Relaxed structures from a DFT study of pyridine adsorbed on bare wurtzite ZnO(10-10)

They can include metastable forms and reference structures, such as a clean host or a free molecule. Learned potentials proposed many of the starting structures, and made any amorphous part.

A slab (C5H5NO64Zn64), relaxed in r2SCAN+rVV10 with the first 64 atoms held:
139
Lattice="12.9027 0 0 0 10.3924 0 0 0 30" pbc="T T F"
O 1.611 1.972 5
O 4.837 1.972 5
O 8.062 1.972 5
O 11.288 1.972 5
O 1.611 7.168 5
O 4.837 7.168 5
O 8.062 7.168 5
O 11.288 7.168 5
Zn 1.607 0.163 5.344
Zn 4.833 0.163 5.344
Zn 8.059 0.163 5.344
Zn 11.284 0.163 5.344
Zn 1.607 5.359 5.344
Zn 4.833 5.359 5.344
Zn 8.059 5.359 5.344
Zn 11.284 5.359 5.344
Zn 3.224 2.578 5.815
Zn 6.45 2.578 5.815
Zn 9.675 2.578 5.815
Zn 12.901 2.578 5.815
Zn 3.224 7.774 5.815
Zn 6.45 7.774 5.815
Zn 9.675 7.774 5.815
Zn 12.901 7.774 5.815
O 3.22 4.541 5.964
O 6.446 4.541 5.964
O 9.671 4.541 5.964
O 12.897 4.541 5.964
O 3.22 9.737 5.964
O 6.446 9.737 5.964
O 9.671 9.737 5.964
O 12.897 9.737 5.964
O 0.003 1.941 7.765
O 3.228 1.941 7.765
O 6.454 1.941 7.765
O 9.68 1.941 7.765
O 0.003 7.137 7.765
O 3.228 7.137 7.765
O 6.454 7.137 7.765
O 9.68 7.137 7.765
Zn -0.001 5.179 7.878
Zn 3.225 5.179 7.878
Zn 6.45 5.179 7.878
Zn 9.676 5.179 7.878
Zn -0.001 10.376 7.878
Zn 3.225 10.376 7.878
Zn 6.45 10.376 7.878
Zn 9.676 10.376 7.878
Zn 1.616 2.556 8.675
Zn 4.841 2.556 8.675
Zn 8.067 2.556 8.675
Zn 11.293 2.556 8.675
Zn 1.616 7.752 8.675
Zn 4.841 7.752 8.675
Zn 8.067 7.752 8.675
Zn 11.293 7.752 8.675
O 1.612 4.53 8.758
O 4.838 4.53 8.758
O 8.064 4.53 8.758
O 11.289 4.53 8.758
O 1.612 9.726 8.758
O 4.838 9.726 8.758
O 8.064 9.726 8.758
O 11.289 9.726 8.758
O 1.622 1.93 10.554
O 4.839 1.933 10.559
O 8.059 1.929 10.555
O 11.289 1.931 10.557
Zn 1.613 5.165 10.638
Zn 4.838 5.155 10.644
Zn 8.067 5.166 10.639
Zn 11.289 5.155 10.638
O 1.602 7.135 10.564
O 4.841 7.13 10.562
O 8.085 7.137 10.57
O 11.289 7.122 10.551
Zn 1.62 10.346 10.638
Zn 4.838 10.349 10.643
Zn 8.061 10.344 10.64
Zn 11.287 10.346 10.639
Zn 0.006 2.573 11.424
Zn 3.227 2.584 11.437
Zn 6.452 2.584 11.435
Zn 9.671 2.578 11.427
Zn 3.22 7.776 11.436
Zn 6.462 7.776 11.435
O 0.001 4.531 11.546
Zn 9.71 7.774 11.487
Zn 12.877 7.777 11.468
O 0.005 9.738 11.534
O 9.673 9.734 11.54
O 3.223 4.542 11.559
O 6.454 4.543 11.556
O 9.677 4.536 11.554
O 3.228 9.735 11.56
O 6.448 9.734 11.557
O 0.014 1.927 13.335
O 9.664 1.928 13.335
O 3.223 1.946 13.353
O 6.451 1.947 13.35
O 3.226 7.145 13.354
O 6.457 7.144 13.355
O 12.879 7.149 13.352
O 9.716 7.152 13.388
Zn 3.219 5.183 13.507
Zn 6.455 5.181 13.505
Zn 9.681 5.192 13.485
Zn 12.901 5.194 13.469
Zn 9.687 10.341 13.482
Zn 12.893 10.339 13.472
Zn 3.215 10.371 13.508
Zn 6.455 10.373 13.503
Zn 11.29 2.726 13.917
Zn 1.607 2.775 13.95
Zn 4.838 2.768 13.957
Zn 8.068 2.771 13.952
Zn 1.593 7.952 13.951
Zn 4.842 7.971 13.954
Zn 8.086 7.954 13.959
O 11.294 4.534 14.303
O 1.598 4.579 14.331
O 4.837 4.574 14.323
O 8.074 4.575 14.326
Zn 11.3 7.867 14.315
O 1.605 9.759 14.333
O 4.837 9.777 14.325
O 8.065 9.763 14.323
O 11.291 9.771 14.3
H 11.51 5.386 16.135
N 11.605 7.439 16.287
H 11.746 9.469 16.546
C 11.698 6.211 16.821
C 11.835 8.515 17.058
C 12.025 6.023 18.154
C 12.167 8.398 18.396
H 12.095 5.018 18.548
C 12.265 7.13 18.954
H 12.35 9.288 18.983
H 12.527 7.009 19.998

A slab (C5H5NO64Zn64), relaxed in r2SCAN+rVV10 with the first 64 atoms held:
139
Lattice="12.9027 0 0 0 10.3924 0 0 0 30" pbc="T T F"
O 1.611 1.972 5
O 4.837 1.972 5
O 8.062 1.972 5
O 11.288 1.972 5
O 1.611 7.168 5
O 4.837 7.168 5
O 8.062 7.168 5
O 11.288 7.168 5
Zn 1.607 0.163 5.344
Zn 4.833 0.163 5.344
Zn 8.059 0.163 5.344
Zn 11.284 0.163 5.344
Zn 1.607 5.359 5.344
Zn 4.833 5.359 5.344
Zn 8.059 5.359 5.344
Zn 11.284 5.359 5.344
Zn 3.224 2.578 5.815
Zn 6.45 2.578 5.815
Zn 9.675 2.578 5.815
Zn 12.901 2.578 5.815
Zn 3.224 7.774 5.815
Zn 6.45 7.774 5.815
Zn 9.675 7.774 5.815
Zn 12.901 7.774 5.815
O 3.22 4.541 5.964
O 6.446 4.541 5.964
O 9.671 4.541 5.964
O 12.897 4.541 5.964
O 3.22 9.737 5.964
O 6.446 9.737 5.964
O 9.671 9.737 5.964
O 12.897 9.737 5.964
O 0.003 1.941 7.765
O 3.228 1.941 7.765
O 6.454 1.941 7.765
O 9.68 1.941 7.765
O 0.003 7.137 7.765
O 3.228 7.137 7.765
O 6.454 7.137 7.765
O 9.68 7.137 7.765
Zn -0.001 5.179 7.878
Zn 3.225 5.179 7.878
Zn 6.45 5.179 7.878
Zn 9.676 5.179 7.878
Zn -0.001 10.376 7.878
Zn 3.225 10.376 7.878
Zn 6.45 10.376 7.878
Zn 9.676 10.376 7.878
Zn 1.616 2.556 8.675
Zn 4.841 2.556 8.675
Zn 8.067 2.556 8.675
Zn 11.293 2.556 8.675
Zn 1.616 7.752 8.675
Zn 4.841 7.752 8.675
Zn 8.067 7.752 8.675
Zn 11.293 7.752 8.675
O 1.612 4.53 8.758
O 4.838 4.53 8.758
O 8.064 4.53 8.758
O 11.289 4.53 8.758
O 1.612 9.726 8.758
O 4.838 9.726 8.758
O 8.064 9.726 8.758
O 11.289 9.726 8.758
O 1.606 1.939 10.562
O 4.843 1.934 10.562
O 8.088 1.942 10.572
O 11.288 1.927 10.55
Zn 8.061 5.149 10.64
Zn 1.622 5.152 10.636
Zn 4.838 5.153 10.644
Zn 11.286 5.151 10.639
O 1.623 7.127 10.555
O 4.839 7.129 10.56
O 8.06 7.126 10.556
O 11.288 7.128 10.557
Zn 1.613 10.361 10.638
Zn 4.838 10.352 10.644
Zn 8.069 10.362 10.64
Zn 11.289 10.352 10.637
Zn 3.222 2.58 11.436
Zn 6.465 2.58 11.436
Zn 0.005 7.768 11.425
Zn 3.228 7.781 11.438
Zn 6.452 7.781 11.435
Zn 9.672 7.776 11.43
Zn 9.711 2.578 11.492
Zn 12.879 2.584 11.46
O 0.006 4.544 11.529
O 9.672 4.538 11.54
O 0.001 9.726 11.544
O 3.228 4.539 11.562
O 6.448 4.538 11.557
O 3.223 9.739 11.56
O 6.455 9.74 11.556
O 9.679 9.735 11.558
O 12.886 1.952 13.337
O 0.013 7.126 13.336
O 9.665 7.126 13.338
O 6.46 1.949 13.356
O 3.229 1.95 13.355
O 9.723 1.958 13.397
O 3.222 7.143 13.354
O 6.451 7.144 13.351
Zn 12.901 0 13.463
Zn 9.686 5.146 13.483
Zn 12.894 5.145 13.465
Zn 3.213 5.176 13.51
Zn 6.454 5.178 13.503
Zn 3.219 10.38 13.509
Zn 6.455 10.378 13.504
Zn 9.684 10.389 13.493
Zn 1.594 2.757 13.947
Zn 11.29 7.928 13.921
Zn 1.607 7.975 13.949
Zn 4.844 2.776 13.955
Zn 8.089 2.759 13.962
Zn 4.837 7.965 13.957
Zn 8.068 7.967 13.952
Zn 11.31 2.67 14.314
O 1.602 4.564 14.335
O 4.835 4.582 14.326
O 8.065 4.569 14.322
O 11.293 4.573 14.293
O 11.298 9.735 14.309
O 1.597 9.778 14.332
O 4.837 9.772 14.323
O 8.074 9.772 14.325
H 11.708 0.199 16.141
N 11.815 2.256 16.251
H 11.996 4.289 16.463
C 12.004 1.033 16.774
C 12.173 3.34 16.96
C 12.561 0.86 18.031
C 12.732 3.238 18.221
H 12.706 10.252 18.416
C 0.03 1.977 18.766
H 0.11 4.135 18.757
H 0.474 1.867 19.748

A slab (C5H5NO64Zn64), relaxed in r2SCAN+rVV10 with the first 64 atoms held:
139
Lattice="12.9027 0 0 0 10.3924 0 0 0 30" pbc="T T F"
O 1.611 1.972 5
O 4.837 1.972 5
O 8.062 1.972 5
O 11.288 1.972 5
O 1.611 7.168 5
O 4.837 7.168 5
O 8.062 7.168 5
O 11.288 7.168 5
Zn 1.607 0.163 5.344
Zn 4.833 0.163 5.344
Zn 8.059 0.163 5.344
Zn 11.284 0.163 5.344
Zn 1.607 5.359 5.344
Zn 4.833 5.359 5.344
Zn 8.059 5.359 5.344
Zn 11.284 5.359 5.344
Zn 3.224 2.578 5.815
Zn 6.45 2.578 5.815
Zn 9.675 2.578 5.815
Zn 12.901 2.578 5.815
Zn 3.224 7.774 5.815
Zn 6.45 7.774 5.815
Zn 9.675 7.774 5.815
Zn 12.901 7.774 5.815
O 3.22 4.541 5.964
O 6.446 4.541 5.964
O 9.671 4.541 5.964
O 12.897 4.541 5.964
O 3.22 9.737 5.964
O 6.446 9.737 5.964
O 9.671 9.737 5.964
O 12.897 9.737 5.964
O 0.003 1.941 7.765
O 3.228 1.941 7.765
O 6.454 1.941 7.765
O 9.68 1.941 7.765
O 0.003 7.137 7.765
O 3.228 7.137 7.765
O 6.454 7.137 7.765
O 9.68 7.137 7.765
Zn -0.001 5.179 7.878
Zn 3.225 5.179 7.878
Zn 6.45 5.179 7.878
Zn 9.676 5.179 7.878
Zn -0.001 10.376 7.878
Zn 3.225 10.376 7.878
Zn 6.45 10.376 7.878
Zn 9.676 10.376 7.878
Zn 1.616 2.556 8.675
Zn 4.841 2.556 8.675
Zn 8.067 2.556 8.675
Zn 11.293 2.556 8.675
Zn 1.616 7.752 8.675
Zn 4.841 7.752 8.675
Zn 8.067 7.752 8.675
Zn 11.293 7.752 8.675
O 1.612 4.53 8.758
O 4.838 4.53 8.758
O 8.064 4.53 8.758
O 11.289 4.53 8.758
O 1.612 9.726 8.758
O 4.838 9.726 8.758
O 8.064 9.726 8.758
O 11.289 9.726 8.758
O 1.619 1.931 10.557
O 4.846 1.929 10.555
O 8.066 1.933 10.56
O 11.283 1.93 10.554
Zn 1.616 5.155 10.637
Zn 4.836 5.166 10.64
Zn 8.066 5.155 10.644
Zn 11.29 5.164 10.637
O 1.62 7.122 10.55
O 4.815 7.138 10.573
O 8.061 7.13 10.562
O 11.298 7.135 10.56
Zn 1.62 10.347 10.639
Zn 4.842 10.343 10.641
Zn 8.066 10.349 10.643
Zn 11.281 10.347 10.636
Zn 3.235 2.58 11.43
Zn 6.453 2.584 11.435
Zn 9.677 2.584 11.437
Zn 12.901 2.568 11.423
Zn 6.44 7.776 11.437
Zn 9.682 7.775 11.435
O -0.001 4.526 11.539
Zn 0.026 7.781 11.454
Zn 3.192 7.772 11.498
O 3.231 9.732 11.543
O 12.898 9.741 11.529
O 3.226 4.539 11.558
O 6.449 4.543 11.556
O 9.681 4.543 11.561
O 6.456 9.734 11.556
O 9.676 9.734 11.562
O 3.24 1.928 13.338
O 12.892 1.927 13.335
O 0.016 7.147 13.326
O 6.455 1.947 13.35
O 9.685 1.946 13.354
O 6.444 7.144 13.357
O 9.675 7.145 13.355
O 3.179 7.155 13.407
Zn 0.002 5.196 13.454
Zn 3.222 5.192 13.494
Zn 6.451 5.181 13.504
Zn 9.688 5.183 13.51
Zn 0.012 10.338 13.466
Zn 3.217 10.34 13.487
Zn 6.451 10.373 13.501
Zn 9.693 10.371 13.509
Zn 1.615 2.73 13.92
Zn 11.3 2.777 13.947
Zn 11.311 7.95 13.945
Zn 4.837 2.768 13.954
Zn 8.069 2.768 13.956
Zn 4.817 7.954 13.966
Zn 8.06 7.972 13.955
O 1.605 4.538 14.301
O 4.832 4.574 14.324
O 8.069 4.574 14.324
O 11.31 4.58 14.335
Zn 1.591 7.865 14.321
O 1.612 9.767 14.297
O 4.842 9.765 14.322
O 8.07 9.777 14.326
O 11.303 9.757 14.336
H 1.047 5.393 16.094
N 0.917 7.448 16.209
H 0.682 9.477 16.406
C 0.648 6.218 16.679
C 0.438 8.522 16.861
C 12.783 6.027 17.817
C 12.571 8.402 18.004
H 12.571 5.02 18.151
C 12.282 7.133 18.488
H 12.192 9.291 18.49
H 11.666 7.008 19.37

A slab (C5H5NO64Zn64), relaxed in r2SCAN+rVV10 with the first 64 atoms held:
139
Lattice="12.9027 0 0 0 10.3924 0 0 0 30" pbc="T T F"
O 1.611 1.972 5
O 4.837 1.972 5
O 8.062 1.972 5
O 11.288 1.972 5
O 1.611 7.168 5
O 4.837 7.168 5
O 8.062 7.168 5
O 11.288 7.168 5
Zn 1.607 0.163 5.344
Zn 4.833 0.163 5.344
Zn 8.059 0.163 5.344
Zn 11.284 0.163 5.344
Zn 1.607 5.359 5.344
Zn 4.833 5.359 5.344
Zn 8.059 5.359 5.344
Zn 11.284 5.359 5.344
Zn 3.224 2.578 5.815
Zn 6.45 2.578 5.815
Zn 9.675 2.578 5.815
Zn 12.901 2.578 5.815
Zn 3.224 7.774 5.815
Zn 6.45 7.774 5.815
Zn 9.675 7.774 5.815
Zn 12.901 7.774 5.815
O 3.22 4.541 5.964
O 6.446 4.541 5.964
O 9.671 4.541 5.964
O 12.897 4.541 5.964
O 3.22 9.737 5.964
O 6.446 9.737 5.964
O 9.671 9.737 5.964
O 12.897 9.737 5.964
O 0.003 1.941 7.765
O 3.228 1.941 7.765
O 6.454 1.941 7.765
O 9.68 1.941 7.765
O 0.003 7.137 7.765
O 3.228 7.137 7.765
O 6.454 7.137 7.765
O 9.68 7.137 7.765
Zn -0.001 5.179 7.878
Zn 3.225 5.179 7.878
Zn 6.45 5.179 7.878
Zn 9.676 5.179 7.878
Zn -0.001 10.376 7.878
Zn 3.225 10.376 7.878
Zn 6.45 10.376 7.878
Zn 9.676 10.376 7.878
Zn 1.616 2.556 8.675
Zn 4.841 2.556 8.675
Zn 8.067 2.556 8.675
Zn 11.293 2.556 8.675
Zn 1.616 7.752 8.675
Zn 4.841 7.752 8.675
Zn 8.067 7.752 8.675
Zn 11.293 7.752 8.675
O 1.612 4.53 8.758
O 4.838 4.53 8.758
O 8.064 4.53 8.758
O 11.289 4.53 8.758
O 1.612 9.726 8.758
O 4.838 9.726 8.758
O 8.064 9.726 8.758
O 11.289 9.726 8.758
O 1.617 1.934 10.558
O 4.838 1.934 10.558
O 8.058 1.937 10.567
O 11.304 1.938 10.568
Zn 1.607 5.152 10.639
Zn 4.846 5.151 10.64
Zn 8.072 5.154 10.639
Zn 11.288 5.153 10.64
O 1.608 7.128 10.557
O 4.847 7.127 10.556
O 8.07 7.13 10.559
O 11.29 7.13 10.559
Zn 1.612 10.357 10.636
Zn 4.842 10.357 10.635
Zn 8.066 10.356 10.642
Zn 11.293 10.356 10.642
Zn 9.681 2.582 11.434
Zn 0 7.78 11.438
Zn 3.228 7.762 11.429
Zn 6.457 7.779 11.436
Zn 9.68 7.78 11.441
Zn 0.021 2.576 11.47
Zn 3.228 2.594 11.453
Zn 6.437 2.576 11.465
O 6.462 4.535 11.541
O 12.897 4.536 11.547
O 3.226 4.55 11.534
O 3.227 9.722 11.534
O 9.68 4.54 11.559
O 0.003 9.739 11.559
O 6.452 9.738 11.555
O 9.679 9.739 11.558
O 3.229 1.946 13.33
O 3.228 7.131 13.341
O 6.46 7.139 13.349
O 0.028 1.95 13.388
O 6.436 1.946 13.381
O 9.682 1.947 13.352
O 9.681 7.144 13.357
O 12.901 7.14 13.351
Zn 3.23 10.378 13.444
Zn 0.002 5.167 13.485
Zn 3.227 5.157 13.485
Zn 6.458 5.167 13.479
Zn 9.681 5.178 13.507
Zn 0.013 10.377 13.502
Zn 6.445 10.373 13.497
Zn 9.68 10.377 13.505
Zn 8.062 2.763 13.956
Zn 11.301 2.765 13.959
Zn 1.618 7.949 13.956
Zn 4.839 7.945 13.956
Zn 8.066 7.966 13.966
Zn 11.294 7.968 13.967
Zn 1.648 2.719 14.118
Zn 4.816 2.714 14.115
O 1.61 4.571 14.293
O 4.848 4.566 14.274
O 8.067 4.57 14.325
O 11.294 4.572 14.328
O 1.632 9.759 14.322
O 4.826 9.756 14.319
O 8.061 9.775 14.326
O 11.299 9.776 14.327
H 3.159 0.144 16.122
C 3.229 1.189 16.395
H 5.384 1.236 16.41
H 1.099 1.494 16.523
C 4.47 1.81 16.532
C 2.082 1.952 16.589
C 4.5 3.153 16.918
C 2.228 3.29 16.973
H 5.449 3.665 17.049
H 1.353 3.908 17.142
N 3.407 3.883 17.15
